Relaxed surfaces of CaRhF6 (R-3)

Miller indices refer to the conventional cell with roughly a = 5.2 Å, c = 14.6 Å. A slab's termination, or an adsorbate's site, needn't be the most stable one. Unless it was free, the lattice is the bulk crystal's, which may come from another functional.

A (01-12) slab (3 Ca, 18 F and 3 Rh atoms, net moment 3 μB), relaxed in r2SCAN:
24
Lattice="5.253 0 0 0 5.7419 0 0 0 26.2281" pbc="T T F"
F 0.696 0.179 7.482
F 4.394 2.071 8.636
F 3.684 5.182 8.716
Rh 0.006 0.407 9.17
Ca 2.722 3.289 9.456
F 1.558 1.389 9.692
F 0.854 4.473 9.694
F 4.571 0.681 10.956
F 3.593 3.572 11.44
F 1.203 2.743 12.411
F 1.785 5.404 12.49
Ca 0 0.936 13.114
Rh 2.626 3.807 13.114
F 3.468 2.21 13.738
F 4.05 4.871 13.817
F 1.66 4.042 14.788
F 0.682 1.192 15.273
F 3.695 0.483 16.536
F 4.399 3.141 16.534
Ca 2.531 4.325 16.773
Rh 5.247 1.465 17.058
F 1.569 2.433 17.512
F 0.859 5.543 17.593
F 4.556 1.693 18.746

A (0001) slab (6 Ca, 36 F and 6 Rh atoms, net moment 4.1 μB), relaxed in r2SCAN:
48
Lattice="5.253 0 0 0 9.0984 0 0 0 29.6468" pbc="T T F"
F 3.306 0.394 8.613
F 0.773 7.025 8.647
F 1.089 1.803 8.883
F 3.683 5.762 8.913
F 3.465 3.052 9.045
F 0.762 4.377 9.308
Ca 0.111 8.988 9.314
Rh 2.703 1.653 9.934
Rh 5.179 5.859 9.97
F 1.871 0.075 10.84
F 4.381 7.52 10.786
F 4.406 1.376 10.938
F 1.398 6.184 11.182
F 4.313 4.758 11.318
F 2.038 2.721 11.362
Ca 5.235 3.028 12.336
Ca 2.708 7.524 12.395
F 3.698 -0.001 13.639
F 1.178 4.477 13.602
F 0.807 7.858 13.625
F 0.716 1.405 13.764
F 3.547 3.219 13.834
F 3.449 5.954 13.757
Rh 0 0 14.823
Rh 2.626 4.549 14.823
F 1.705 5.879 15.812
F 1.804 3.145 15.89
F 4.537 7.693 15.882
F 1.555 0.001 16.007
F 4.446 1.241 16.022
F 4.075 4.621 16.045
Ca 2.545 1.574 17.251
Ca 0.018 6.071 17.311
F 0.94 4.341 18.328
F 3.215 6.377 18.285
F 3.855 2.915 18.465
F 0.847 7.722 18.709
F 3.382 9.024 18.807
F 0.872 1.578 18.861
Rh 0.074 3.24 19.677
Rh 2.55 7.445 19.713
Ca 5.142 0.11 20.333
F 4.491 4.722 20.339
F 1.788 6.047 20.602
F 1.57 3.336 20.734
F 4.164 7.296 20.764
F 4.48 2.073 21
F 1.947 8.705 21.034

A (2-1-16) slab (6 Ca, 36 F and 6 Rh atoms, net moment 6 μB), relaxed in r2SCAN:
48
Lattice="7.7822 0 0 -3.5457 8.3791 0 0 0 26.6782" pbc="T T F"
F 1.769 4.153 7.44
F 1.196 6.753 7.695
F -0.621 4.935 8.467
Rh 1.277 5.297 8.798
F 3.174 5.642 9.122
F 3.977 2.864 9.185
F 5.157 0.48 9.415
Ca 5.184 4.715 9.391
F 1.323 3.776 10.011
F 0.712 6.35 10.321
F 6.284 2.658 10.475
Rh 4.522 1.723 10.61
F 2.75 0.926 10.65
Ca 0.678 1.866 10.855
F -3.354 8.068 11.049
F -2.276 5.571 11.333
F 3.919 3.054 11.894
F 5.046 0.611 12.072
F 2.898 6.124 12.195
Rh 4.635 6.849 12.521
Ca 0.756 6.876 12.509
F 0.127 4.691 12.7
F -1.403 7.536 12.912
F 1.125 2.181 12.958
F 3.803 8.137 13.72
F 6.33 2.782 13.766
F 4.8 5.627 13.978
Ca 4.172 3.442 14.169
Rh 0.292 3.469 14.157
F 2.03 4.194 14.484
F 3.427 1.328 14.606
F 1.009 7.264 14.785
F -0.579 4.747 15.345
F 0.499 2.25 15.629
Ca 0.012 0.073 15.823
F 5.723 1.013 16.028
Rh 3.951 0.215 16.069
F -1.356 7.66 16.203
F 4.215 3.968 16.358
F 3.605 6.542 16.667
F 3.316 1.459 17.264
Ca -0.256 5.603 17.287
F 0.95 7.454 17.494
F 1.753 4.676 17.556
Rh 3.651 5.021 17.88
F -2.234 5.383 18.211
F 3.732 3.565 18.983
F 3.159 6.164 19.238

A (0001) slab (3 Ca, 18 F and 3 Rh atoms, net moment 3 μB), relaxed in r2SCAN with the first 8 atoms held:
24
Lattice="5.253 0 0 -2.6265 4.5492 0 0 0 28.3331" pbc="T T F"
F 0.791 1.701 12.386
F -1.549 3.014 12.386
F 0.758 4.384 12.386
Rh 0 3.033 13.51
F -0.758 1.681 14.634
F 1.549 3.052 14.634
F -0.791 4.365 14.634
Ca 0 0 15.948
F 0.742 1.33 7.592
F -1.846 3.242 7.592
F 1.104 4.527 7.592
Rh 0 0 8.599
F 1.526 0.024 9.768
F 4.47 1.31 9.768
F 1.884 3.216 9.768
Ca 2.626 1.516 11.059
F 3.332 0.007 17.253
F 0.967 1.66 17.253
F 3.581 2.882 17.253
Rh 2.626 1.516 18.374
Ca 0 3.033 18.884
F 1.643 0.311 19.535
F 4.162 1.268 19.535
F 2.074 2.971 19.535
